Relaxed structures from a DFT study of an adlayer of CH3O on Mo(111)

They can include metastable forms and reference structures, such as a clean host or a free molecule. Learned potentials proposed many of the starting structures, and made any amorphous part.

A slab (C17H51Mo84O17), relaxed in rev-vdW-DF2 with the first 42 atoms held:
169
Lattice="11.7814 0 0 -5.8907 10.203 0 0 0 27.5" pbc="T T F"
Mo 9.257 0.486 6
Mo 1.683 1.943 6
Mo 5.891 3.401 6
Mo -1.683 4.859 6
Mo 2.525 6.316 6
Mo 6.732 7.774 6
Mo -0.841 9.231 6
Mo 6.732 0.972 6.909
Mo -0.841 2.429 6.909
Mo 3.366 3.887 6.909
Mo 7.574 5.344 6.909
Mo 0 6.802 6.909
Mo 4.208 8.26 6.909
Mo -3.366 9.717 6.909
Mo 0 0 7.818
Mo 4.208 1.458 7.818
Mo 8.415 2.915 7.818
Mo 0.842 4.373 7.818
Mo 5.049 5.83 7.818
Mo -2.525 7.288 7.818
Mo 1.683 8.745 7.818
Mo 9.257 0.486 8.727
Mo 1.683 1.943 8.727
Mo 5.891 3.401 8.727
Mo -1.683 4.859 8.727
Mo 2.525 6.316 8.727
Mo 6.732 7.774 8.727
Mo -0.841 9.231 8.727
Mo 6.732 0.972 9.636
Mo -0.841 2.429 9.636
Mo 3.366 3.887 9.636
Mo 7.574 5.344 9.636
Mo 0 6.802 9.636
Mo 4.208 8.26 9.636
Mo -3.366 9.717 9.636
Mo 0 0 10.545
Mo 4.208 1.458 10.545
Mo 8.415 2.915 10.545
Mo 0.842 4.373 10.545
Mo 5.049 5.83 10.545
Mo -2.525 7.288 10.545
Mo 1.683 8.745 10.545
Mo 5.893 3.403 11.437
Mo 9.262 0.478 11.459
Mo 1.668 1.944 11.455
Mo -1.676 4.869 11.474
Mo 2.531 6.324 11.471
Mo 6.739 7.77 11.507
Mo -0.862 9.221 11.454
Mo 6.753 0.961 12.308
Mo 3.348 3.891 12.326
Mo -0.851 2.42 12.363
Mo 7.604 5.372 12.388
Mo 0.013 6.785 12.389
Mo 4.212 8.249 12.411
Mo -3.392 9.7 12.364
Mo 4.175 1.455 13.247
Mo 11.751 0.002 13.328
Mo 8.441 2.919 13.279
Mo 0.807 4.373 13.321
Mo 5.085 5.789 13.299
Mo 1.643 8.761 13.292
Mo -2.492 7.29 13.375
Mo 5.908 3.401 14.042
Mo 1.614 1.919 14.142
Mo -0.858 9.22 14.087
Mo 9.261 0.499 14.199
Mo -1.595 4.809 14.244
Mo 2.603 6.26 14.189
Mo 6.689 7.775 14.297
Mo 4.149 8.136 14.938
Mo 6.676 1.064 14.969
Mo 3.311 3.855 15.005
Mo 7.592 5.348 15.083
Mo 0.152 6.875 15.15
Mo -3.343 9.79 15.095
Mo -0.822 2.362 15.158
Mo 4.162 1.527 15.735
Mo 8.228 2.793 15.907
Mo 5.244 5.424 15.93
Mo 0.912 4.205 16.017
O 3.092 9.621 16.042
O -2.382 5.409 16.149
O 2.063 7.307 16.111
Mo -2.242 7.443 16.117
Mo 1.049 9.109 16.335
O -5.007 9.153 16.306
Mo 0.946 0.972 16.832
H 4.931 9.657 16.801
O 5.76 0.747 16.889
O 4.369 3.552 16.857
O 7.014 4.345 16.935
O -2.42 9.271 16.898
H 3.871 7.429 17.097
O -0.351 7.666 17.127
O -0.066 2.723 17.232
H -1.972 3.72 17.225
C 2.871 6.987 17.244
H 7.019 7.306 17.179
C 3.942 9.92 17.159
C -1.844 4.797 17.305
H -0.777 5.042 17.314
H 2.951 5.911 17.305
H 9.757 0.778 17.383
C 6.732 8.31 17.477
O 8.546 2.185 17.8
O 5.205 6.084 17.839
H 5.707 8.303 17.836
H 6.329 2.438 17.932
O 1.348 4.83 17.872
H 3.652 9.319 18.021
C 5.935 1.447 18.135
H 2.458 7.428 18.148
C 3.943 3.747 18.21
H -2.322 5.199 18.187
O -2.777 7.05 18.168
H -4.382 8.693 18.246
C -2.049 9.632 18.207
H 3.7 0.494 18.29
O 2.16 1.655 18.253
C 7.211 4.66 18.327
O 1.549 9.331 18.312
H 3.084 3.113 18.375
H 3.685 4.78 18.371
H 7.348 5.728 18.445
H -1.005 9.39 18.402
O -0.001 0.312 18.507
C -0.12 7.185 18.46
H 4.97 1.534 18.637
C -0.378 2.896 18.635
H -0.683 6.277 18.636
H 0.931 6.984 18.571
H 6.609 0.853 18.742
H 8.085 4.139 18.691
H -0.868 3.847 18.834
H -0.989 2.059 18.941
H 4.761 3.494 18.896
H 6.348 4.325 18.908
H -2.695 9.127 18.927
C 8.587 2.096 19.19
H 0.556 2.878 19.174
C 5.065 6.462 19.159
H -0.43 7.934 19.19
C 1.533 4.943 19.251
H 4.307 7.261 19.301
H 9.092 1.166 19.504
H 2.212 5.782 19.503
C -2.857 6.963 19.541
C 2.256 1.404 19.643
H 6.011 6.854 19.582
H 7.585 2.102 19.653
H 9.13 2.938 19.659
H 1.988 4.044 19.695
C 1.681 9.121 19.68
H 0.585 5.123 19.791
H 4.76 5.618 19.817
H 4.759 9.357 19.787
C 5.69 9.96 19.759
H 2.263 0.336 19.893
H -2.656 5.929 19.925
H -3.869 7.23 19.925
H 3.208 1.838 20.006
H 1.799 8.054 19.968
H -2.145 7.62 20.086
H -5.274 9.284 20.086
H 2.571 9.647 20.076
H 1.446 1.867 20.228
H 0.804 9.501 20.251
H -0.305 0.542 20.54

A slab (C17H51Mo84O17), relaxed in rev-vdW-DF2 with the first 42 atoms held:
169
Lattice="11.7814 0 0 -5.8907 10.203 0 0 0 27.5" pbc="T T F"
Mo 9.257 0.486 6
Mo 1.683 1.943 6
Mo 5.891 3.401 6
Mo -1.683 4.859 6
Mo 2.525 6.316 6
Mo 6.732 7.774 6
Mo -0.841 9.231 6
Mo 6.732 0.972 6.909
Mo -0.841 2.429 6.909
Mo 3.366 3.887 6.909
Mo 7.574 5.344 6.909
Mo 0 6.802 6.909
Mo 4.208 8.26 6.909
Mo -3.366 9.717 6.909
Mo 0 0 7.818
Mo 4.208 1.458 7.818
Mo 8.415 2.915 7.818
Mo 0.842 4.373 7.818
Mo 5.049 5.83 7.818
Mo -2.525 7.288 7.818
Mo 1.683 8.745 7.818
Mo 9.257 0.486 8.727
Mo 1.683 1.943 8.727
Mo 5.891 3.401 8.727
Mo -1.683 4.859 8.727
Mo 2.525 6.316 8.727
Mo 6.732 7.774 8.727
Mo -0.841 9.231 8.727
Mo 6.732 0.972 9.636
Mo -0.841 2.429 9.636
Mo 3.366 3.887 9.636
Mo 7.574 5.344 9.636
Mo 0 6.802 9.636
Mo 4.208 8.26 9.636
Mo -3.366 9.717 9.636
Mo 0 0 10.545
Mo 4.208 1.458 10.545
Mo 8.415 2.915 10.545
Mo 0.842 4.373 10.545
Mo 5.049 5.83 10.545
Mo -2.525 7.288 10.545
Mo 1.683 8.745 10.545
Mo 5.893 3.403 11.436
Mo 9.262 0.479 11.458
Mo 1.668 1.944 11.455
Mo -1.676 4.87 11.474
Mo 2.531 6.324 11.471
Mo 6.739 7.77 11.507
Mo -0.862 9.221 11.455
Mo 6.753 0.961 12.307
Mo 3.348 3.891 12.326
Mo -0.85 2.42 12.363
Mo 7.604 5.373 12.389
Mo 0.014 6.785 12.389
Mo 4.212 8.249 12.41
Mo -3.392 9.7 12.365
Mo 4.174 1.455 13.247
Mo 11.751 0.001 13.328
Mo 8.441 2.919 13.278
Mo 0.807 4.374 13.321
Mo 5.085 5.79 13.3
Mo 1.643 8.761 13.292
Mo -2.491 7.29 13.376
Mo 5.908 3.401 14.043
Mo 1.613 1.919 14.141
Mo -0.858 9.22 14.087
Mo 9.262 0.5 14.197
Mo -1.594 4.81 14.244
Mo 2.602 6.26 14.188
Mo 6.689 7.774 14.298
Mo 4.145 8.139 14.938
Mo 6.677 1.064 14.967
Mo 3.31 3.856 15.006
Mo 7.592 5.348 15.083
Mo -3.341 9.79 15.096
Mo -0.821 2.361 15.157
Mo 0.154 6.877 15.151
Mo 4.161 1.528 15.734
Mo 8.229 2.792 15.904
Mo 5.245 5.42 15.932
Mo 0.912 4.205 16.018
O 3.091 9.626 16.041
O -2.382 5.407 16.149
O 2.067 7.311 16.111
Mo -2.241 7.441 16.117
Mo 1.049 9.111 16.337
O -5.006 9.15 16.306
Mo 0.946 0.971 16.83
H 4.93 9.639 16.8
O 5.759 0.751 16.886
O 4.366 3.555 16.858
O 7.012 4.343 16.936
O -2.419 9.268 16.898
H 3.871 7.431 17.102
O -0.35 7.666 17.128
O -0.067 2.723 17.233
H -1.974 3.718 17.226
C 2.87 6.991 17.247
H 7.023 7.306 17.181
C 3.945 9.922 17.154
C -1.844 4.794 17.305
H -0.777 5.039 17.315
H 2.948 5.916 17.31
H 9.776 0.783 17.366
C 6.736 8.31 17.478
O 8.54 2.178 17.795
O 5.206 6.087 17.838
H 5.712 8.302 17.839
H 6.339 2.435 17.936
O 1.347 4.83 17.873
H 3.644 9.335 18.022
C 5.923 1.453 18.133
H 2.456 7.434 18.149
C 3.942 3.753 18.212
H -2.321 5.198 18.188
O -2.776 7.047 18.169
H -4.376 8.694 18.245
C -2.046 9.63 18.206
H 3.699 0.491 18.29
O 2.161 1.654 18.25
C 7.212 4.657 18.328
O 1.547 9.339 18.316
H 3.089 3.113 18.382
H 3.675 4.785 18.369
H 7.35 5.724 18.447
H -1 9.392 18.398
O 0 0.311 18.503
C -0.12 7.185 18.461
H 4.948 1.561 18.611
C -0.38 2.893 18.635
H -0.683 6.277 18.636
H 0.931 6.985 18.575
H 8.086 4.134 18.69
H 6.572 0.848 18.756
H -0.869 3.844 18.836
H -0.993 2.058 18.94
H 4.763 3.51 18.897
H 6.349 4.322 18.91
H -2.687 9.122 18.928
C 8.584 2.082 19.184
H 0.554 2.873 19.176
C 5.064 6.46 19.159
H -0.433 7.933 19.191
C 1.529 4.941 19.253
H 4.3 7.254 19.302
H 9.096 1.154 19.494
H 2.208 5.78 19.507
C -2.859 6.961 19.542
C 2.258 1.4 19.64
H 7.583 2.078 19.647
H 6.007 6.858 19.583
H 9.121 2.925 19.655
H 1.984 4.042 19.696
C 1.68 9.123 19.682
H 0.58 5.121 19.792
H 4.764 5.613 19.815
H 4.756 9.357 19.782
C 5.686 9.96 19.756
H 2.258 0.332 19.888
H -2.664 5.927 19.927
H -3.871 7.234 19.924
H 3.212 1.828 20.003
H 1.807 8.055 19.965
H -2.145 7.616 20.088
H -5.278 9.285 20.086
H 2.565 9.653 20.082
H 1.451 1.867 20.226
H 0.8 9.491 20.256
H -0.311 0.543 20.535

A slab (C17H51Mo84O17), relaxed in rev-vdW-DF2 with the first 42 atoms held:
169
Lattice="11.7814 0 0 -5.8907 10.203 0 0 0 27.5" pbc="T T F"
Mo 9.257 0.486 6
Mo 1.683 1.943 6
Mo 5.891 3.401 6
Mo -1.683 4.859 6
Mo 2.525 6.316 6
Mo 6.732 7.774 6
Mo -0.841 9.231 6
Mo 6.732 0.972 6.909
Mo -0.841 2.429 6.909
Mo 3.366 3.887 6.909
Mo 7.574 5.344 6.909
Mo 0 6.802 6.909
Mo 4.208 8.26 6.909
Mo -3.366 9.717 6.909
Mo 0 0 7.818
Mo 4.208 1.458 7.818
Mo 8.415 2.915 7.818
Mo 0.842 4.373 7.818
Mo 5.049 5.83 7.818
Mo -2.525 7.288 7.818
Mo 1.683 8.745 7.818
Mo 9.257 0.486 8.727
Mo 1.683 1.943 8.727
Mo 5.891 3.401 8.727
Mo -1.683 4.859 8.727
Mo 2.525 6.316 8.727
Mo 6.732 7.774 8.727
Mo -0.841 9.231 8.727
Mo 6.732 0.972 9.636
Mo -0.841 2.429 9.636
Mo 3.366 3.887 9.636
Mo 7.574 5.344 9.636
Mo 0 6.802 9.636
Mo 4.208 8.26 9.636
Mo -3.366 9.717 9.636
Mo 0 0 10.545
Mo 4.208 1.458 10.545
Mo 8.415 2.915 10.545
Mo 0.842 4.373 10.545
Mo 5.049 5.83 10.545
Mo -2.525 7.288 10.545
Mo 1.683 8.745 10.545
Mo 1.676 1.947 11.438
Mo -0.837 9.224 11.447
Mo 9.245 0.481 11.47
Mo 5.899 3.409 11.459
Mo -1.681 4.88 11.465
Mo 2.535 6.318 11.475
Mo 6.731 7.761 11.498
Mo 6.745 0.983 12.346
Mo -0.851 2.434 12.324
Mo -3.392 9.695 12.311
Mo 3.385 3.892 12.369
Mo 7.591 5.362 12.397
Mo 0.025 6.794 12.401
Mo 4.205 8.231 12.399
Mo 4.212 1.457 13.261
Mo 8.416 2.937 13.278
Mo 0.827 4.378 13.307
Mo 5.096 5.781 13.35
Mo 1.663 8.771 13.327
Mo 5.846 10.199 13.302
Mo -2.5 7.288 13.354
Mo 1.677 1.949 14.055
Mo -0.846 9.201 14.087
Mo 9.253 0.513 14.23
Mo 5.976 3.42 14.216
Mo -1.607 4.842 14.229
Mo 2.595 6.211 14.206
Mo 6.706 7.742 14.273
Mo 4.136 8.163 14.931
Mo 6.695 1 15.039
Mo -0.883 2.444 14.996
Mo -3.438 9.766 14.957
Mo 3.312 3.797 15.11
Mo 0.154 6.848 15.103
Mo 7.702 5.403 15.182
Mo 4.141 1.237 15.749
Mo 8.383 2.826 15.906
Mo 0.941 4.081 15.952
Mo 0.341 0.451 16.126
O -2.243 5.641 16.132
Mo 5.353 5.797 16.142
O 2.062 7.188 16.094
Mo -2.346 7.711 16.14
O 5.109 3.802 16.155
O 5.752 8.634 16.188
O 3.12 9.597 16.157
Mo 1.078 9.002 16.335
O -2.481 9.734 16.864
O 0.017 2.413 16.951
O 2.844 2.679 16.998
O 5.901 0.469 17.093
H 10.225 0.745 17.052
H 2.953 5.678 17.126
H 6.558 6.964 17.082
O -0.452 7.734 17.142
O 7.048 5.111 17.19
H -1.933 3.982 17.273
C -1.778 5.055 17.341
C 2.614 6.687 17.316
H 4.851 2.242 17.426
H 6.505 2.884 17.379
C 5.452 3.14 17.365
H -0.713 5.263 17.428
C 6.025 7.904 17.364
C 3.639 10.164 17.358
H 3.431 7.357 17.589
H 8.736 0.461 17.897
O 8.448 2.608 17.881
O 1.001 4.712 17.929
H 6.869 8.34 17.896
H 5.151 7.833 18.014
H 4.118 9.411 17.985
O 0.532 0.12 18.096
H 1.876 6.679 18.1
O -3.073 7.39 18.096
H 5.158 3.797 18.181
H -2.332 5.485 18.165
O 4.68 5.556 18.178
C -2.736 10.057 18.237
H 2.77 0.863 18.288
C -0.433 2.47 18.312
O 1.699 8.897 18.267
C 2.933 2.975 18.398
C 6.134 0.744 18.491
H 10.573 1.732 18.472
H -0.82 3.455 18.537
H 7.165 1.03 18.648
H 3.11 4.037 18.573
C 7.162 5.143 18.6
C -0.402 7.479 18.559
H -3.48 9.397 18.648
H -1.088 6.685 18.809
H -1.802 9.957 18.791
H 5.48 1.542 18.862
H 3.737 2.411 18.893
H 2.006 2.663 18.88
H 8.182 4.945 18.909
H 0.594 7.194 18.858
H 0.4 2.257 18.978
H 6.851 6.106 18.999
H 6.535 4.374 19.061
H -0.683 8.384 19.104
H 0.038 10.053 19.08
C 8.561 2.587 19.273
C 0.869 4.848 19.299
C -5.611 10.117 19.442
C 4.499 5.981 19.481
C -3.086 7.432 19.488
H 8.97 1.625 19.641
H 9.233 3.384 19.642
H -0.174 5.062 19.616
H 3.214 8.562 19.638
C 2.15 8.872 19.564
H 1.492 5.676 19.699
H 3.43 6.119 19.74
H 5.002 6.947 19.726
H 6.127 9.039 19.704
H 11.099 0.353 19.779
H 7.582 2.732 19.763
H 1.18 3.952 19.871
H -2.74 6.479 19.949
H -4.111 7.601 19.881
H -2.458 8.224 19.935
H 1.076 0.365 20.073
H 2.074 9.864 20.065
H 4.905 5.244 20.213
H 1.575 8.162 20.202

A slab (C18H54Mo84O18), relaxed in rev-vdW-DF2 with the first 42 atoms held:
174
Lattice="11.7814 0 0 -5.8907 10.203 0 0 0 27.5" pbc="T T F"
Mo 9.257 0.486 6
Mo 1.683 1.943 6
Mo 5.891 3.401 6
Mo -1.683 4.859 6
Mo 2.525 6.316 6
Mo 6.732 7.774 6
Mo -0.841 9.231 6
Mo 6.732 0.972 6.909
Mo -0.841 2.429 6.909
Mo 3.366 3.887 6.909
Mo 7.574 5.344 6.909
Mo 0 6.802 6.909
Mo 4.208 8.26 6.909
Mo -3.366 9.717 6.909
Mo 0 0 7.818
Mo 4.208 1.458 7.818
Mo 8.415 2.915 7.818
Mo 0.842 4.373 7.818
Mo 5.049 5.83 7.818
Mo -2.525 7.288 7.818
Mo 1.683 8.745 7.818
Mo 9.257 0.486 8.727
Mo 1.683 1.943 8.727
Mo 5.891 3.401 8.727
Mo -1.683 4.859 8.727
Mo 2.525 6.316 8.727
Mo 6.732 7.774 8.727
Mo -0.841 9.231 8.727
Mo 6.732 0.972 9.636
Mo -0.841 2.429 9.636
Mo 3.366 3.887 9.636
Mo 7.574 5.344 9.636
Mo 0 6.802 9.636
Mo 4.208 8.26 9.636
Mo -3.366 9.717 9.636
Mo 0 0 10.545
Mo 4.208 1.458 10.545
Mo 8.415 2.915 10.545
Mo 0.842 4.373 10.545
Mo 5.049 5.83 10.545
Mo -2.525 7.288 10.545
Mo 1.683 8.745 10.545
Mo 5.874 3.385 11.45
Mo 9.25 0.475 11.462
Mo 1.699 1.943 11.467
Mo -1.686 4.888 11.45
Mo 2.534 6.304 11.468
Mo 6.759 7.774 11.488
Mo -0.865 9.235 11.473
Mo -0.846 2.448 12.313
Mo 6.698 0.96 12.356
Mo 3.396 3.871 12.372
Mo 7.583 5.34 12.382
Mo -0.004 6.817 12.391
Mo 4.237 8.228 12.359
Mo -3.379 9.697 12.391
Mo 8.38 2.925 13.208
Mo 0.025 0.036 13.273
Mo 0.825 4.365 13.254
Mo 5.106 5.783 13.304
Mo 1.662 8.757 13.287
Mo 4.181 1.419 13.429
Mo -2.521 7.321 13.416
Mo 9.261 0.472 14.085
Mo 1.705 1.936 14.149
Mo 2.545 6.278 14.13
Mo 5.937 3.387 14.195
Mo -1.685 4.888 14.182
Mo 6.749 7.648 14.235
Mo -0.899 9.239 14.255
Mo -0.964 2.444 14.935
Mo 4.233 8.303 14.85
Mo 6.728 0.833 15.006
Mo 0.091 6.848 14.994
Mo 3.272 3.878 15.131
Mo -3.54 9.784 15.129
Mo 7.715 5.329 15.193
Mo 0.814 4.231 15.747
H 3.586 6.667 15.703
Mo 8.345 2.789 15.795
O 5.956 8.556 16.017
Mo 0.006 0.433 16.09
O 5.053 3.523 16.13
Mo 5.169 5.691 16.104
O -2.125 5.712 16.238
H 3.018 8.908 16.506
O 1.204 7.609 16.585
Mo -2.318 7.768 16.688
O 7.345 0.015 16.783
H 9.312 0.465 16.818
H 5.548 1.609 16.765
Mo 3.98 0.585 16.93
O 0.079 2.446 16.872
O 2.392 4.018 17.03
C 5.599 7.578 17.003
O 6.908 5.068 17.063
H 2.621 6.223 17.087
C 2.765 9.843 17.079
C 5.298 2.664 17.205
H -1.855 3.884 17.155
O -3.41 9.408 17.24
C -1.655 4.936 17.342
H -0.563 5.104 17.434
Mo -0.032 8.98 17.416
C 1.747 6.704 17.514
H 6.288 2.84 17.624
H 6.489 7.327 17.599
H 4.801 7.998 17.623
O 8.316 2.478 17.667
H 0.986 5.953 17.765
O 11.106 0.006 17.905
H 4.509 2.752 17.955
O 4.462 5.58 17.98
H 2.838 9.567 18.133
O -3.391 7.057 18.219
O -0.839 7.357 18.218
O 2.897 1.606 18.315
H 10.401 2.226 18.346
C -0.356 2.569 18.251
H -2.119 5.243 18.277
C 2.416 4.108 18.445
H 2.012 7.252 18.424
H 1.332 0.269 18.527
C 7.01 4.882 18.469
H -4.854 8.715 18.535
C -4.105 9.493 18.497
H -0.299 3.602 18.601
H 3.386 3.817 18.84
H 6.286 4.132 18.807
H 8.016 4.579 18.752
H 2.238 5.128 18.795
O -1.149 10.054 18.759
H 0.295 1.953 18.871
H 1.638 3.475 18.861
C 8.248 2.181 19.046
H 6.756 5.8 18.981
O 1.231 8.949 19.038
H 8.396 1.103 19.201
C 4.47 6.162 19.245
H -3.365 9.381 19.283
C 4.94 10.012 19.256
H 7.257 2.451 19.438
H 5.278 6.898 19.408
H 4.379 9.072 19.418
H 3.523 6.694 19.455
C -0.596 6.854 19.542
H 6.453 0.604 19.646
H 5.085 1.736 19.599
H 8.986 2.798 19.616
H 0.468 6.609 19.628
C -3.38 7.089 19.638
H 10.241 0.634 19.688
C 5.374 0.69 19.737
C 2.747 1.613 19.716
H -1.173 5.934 19.739
H 5.861 9.94 19.868
H 1.688 1.765 19.993
H 4.585 5.384 20.028
H 7.388 7.338 20.012
H -2.71 7.858 20.044
H -3.087 6.118 20.071
H 3.059 0.68 20.203
H 3.307 2.433 20.204
H -0.837 7.61 20.299
O -1.88 4.24 20.408
C 1.488 8.784 20.404
H 1.955 7.801 20.617
H 5.062 0.373 20.743
H 2.2 9.562 20.749
H 0.593 8.857 21.046
H 0.047 4.418 21.2
H -0.659 2.781 21.268
C -0.93 3.871 21.324
H -1.236 4.045 22.384

A slab (C18H54Mo84O18), relaxed in rev-vdW-DF2 with the first 42 atoms held:
174
Lattice="11.7814 0 0 -5.8907 10.203 0 0 0 27.5" pbc="T T F"
Mo 9.257 0.486 6
Mo 1.683 1.943 6
Mo 5.891 3.401 6
Mo -1.683 4.859 6
Mo 2.525 6.316 6
Mo 6.732 7.774 6
Mo -0.841 9.231 6
Mo 6.732 0.972 6.909
Mo -0.841 2.429 6.909
Mo 3.366 3.887 6.909
Mo 7.574 5.344 6.909
Mo 0 6.802 6.909
Mo 4.208 8.26 6.909
Mo -3.366 9.717 6.909
Mo 0 0 7.818
Mo 4.208 1.458 7.818
Mo 8.415 2.915 7.818
Mo 0.842 4.373 7.818
Mo 5.049 5.83 7.818
Mo -2.525 7.288 7.818
Mo 1.683 8.745 7.818
Mo 9.257 0.486 8.727
Mo 1.683 1.943 8.727
Mo 5.891 3.401 8.727
Mo -1.683 4.859 8.727
Mo 2.525 6.316 8.727
Mo 6.732 7.774 8.727
Mo -0.841 9.231 8.727
Mo 6.732 0.972 9.636
Mo -0.841 2.429 9.636
Mo 3.366 3.887 9.636
Mo 7.574 5.344 9.636
Mo 0 6.802 9.636
Mo 4.208 8.26 9.636
Mo -3.366 9.717 9.636
Mo 0 0 10.545
Mo 4.208 1.458 10.545
Mo 8.415 2.915 10.545
Mo 0.842 4.373 10.545
Mo 5.049 5.83 10.545
Mo -2.525 7.288 10.545
Mo 1.683 8.745 10.545
Mo -1.681 4.861 11.439
Mo 9.236 0.473 11.455
Mo 1.688 1.945 11.463
Mo 5.875 3.409 11.48
Mo 2.535 6.318 11.474
Mo 6.737 7.763 11.469
Mo -0.845 9.244 11.459
Mo -0.857 2.41 12.322
Mo -3.364 9.708 12.331
Mo 6.719 0.98 12.366
Mo 3.386 3.889 12.391
Mo 7.595 5.337 12.374
Mo 0.016 6.794 12.358
Mo 4.198 8.258 12.38
Mo 0.834 4.364 13.25
Mo 8.379 2.914 13.254
Mo 5.082 5.831 13.317
Mo -2.489 7.278 13.339
Mo 1.659 8.761 13.338
Mo 5.869 10.181 13.274
Mo 4.187 1.463 13.368
Mo 1.691 1.918 14.11
Mo 6.749 7.769 14.112
Mo -0.86 9.221 14.134
Mo 9.252 0.538 14.21
Mo -1.631 4.806 14.152
Mo 2.585 6.268 14.228
Mo 5.939 3.43 14.272
Mo -0.913 2.374 14.969
Mo 0.059 6.816 15.018
Mo 4.149 8.315 15.04
Mo 6.66 0.98 15.085
Mo -3.47 9.711 15.064
Mo 3.244 3.868 15.153
Mo 7.792 5.327 15.19
Mo 0.804 4.16 15.75
Mo 8.311 2.824 15.909
Mo 5.39 5.92 15.891
Mo 4.129 1.111 16.058
Mo 0.219 0.224 16.169
O 4.989 3.933 16.209
O -2.143 5.442 16.174
O 2.641 7.323 16.175
Mo -2.244 7.537 16.2
O 3.059 9.824 16.16
H 6.622 7.274 16.28
Mo 1.171 8.863 16.334
O 5.22 8.694 16.759
O 0.186 2.386 16.881
O 5.926 0.378 17.045
O -2.519 9.489 16.954
H -1.623 3.71 17.13
O 2.312 4.314 17.08
O 7.007 5.291 17.097
O -0.278 7.516 17.114
H 10.067 1.04 17.156
C -1.507 4.784 17.254
H -0.43 5.085 17.25
H 3.759 5.983 17.279
C 5.977 7.652 17.264
C 9.341 0.255 17.39
C 3.131 6.872 17.436
C 5.074 3.833 17.653
H 6.908 7.995 17.734
H 8.464 0.741 17.789
O 8.216 2.808 17.831
O 3.478 1.757 17.945
H 4.219 3.239 17.925
H 6.02 3.343 17.872
H 3.668 7.661 17.945
O 0.449 0.154 18.104
H 5.002 4.822 18.135
H 2.319 6.533 18.062
O -2.724 7.077 18.107
H 5.439 7.077 18.089
H 3.862 9.74 18.09
H -1.887 5.095 18.225
O 1.725 8.857 18.229
C -0.097 2.554 18.299
C -2.985 9.555 18.319
C 6.115 0.74 18.431
H 2.398 0.283 18.464
C 2.217 4.386 18.514
C 7.233 5.296 18.505
C -0.097 7.137 18.508
H -3.683 8.758 18.501
H 5.693 1.724 18.597
H -1.025 2.047 18.571
H -0.184 3.6 18.6
H 7.16 0.748 18.71
H 8.275 5.106 18.703
H 0.939 6.875 18.693
H 1.305 4.93 18.798
H -0.706 6.288 18.8
H 0.718 2.103 18.864
H 2.129 3.388 18.921
H 6.916 6.241 18.938
H 6.652 4.526 19.017
H 3.088 4.899 18.956
H -2.108 9.443 18.957
H -0.284 10.194 19.047
H -0.342 8.006 19.122
C 8.484 2.694 19.215
H 5.317 8.915 19.254
C 5.92 9.839 19.333
C 3.558 1.809 19.353
H 8.892 1.695 19.457
O 4.6 6.442 19.538
C -2.727 7.11 19.527
H 9.224 3.442 19.561
C 2.107 8.808 19.57
H 4.067 2.731 19.704
H 4.088 0.965 19.817
H 2.548 1.814 19.806
H 7.553 2.818 19.796
H 2.8 7.963 19.767
H 11.219 0.392 19.887
H -2.411 6.133 19.94
H -3.731 7.356 19.92
H 2.63 9.739 19.871
H -2.042 7.859 19.95
H -4.979 9.599 19.958
O -0.939 4.651 20.145
H 1.233 8.7 20.242
C 5.07 6.366 20.833
H 6.004 5.755 20.939
H 0.802 5.022 21.233
C -0.315 5.098 21.285
H 5.312 7.364 21.277
H 4.328 5.901 21.524
H -0.528 6.177 21.51
H -0.616 4.537 22.2
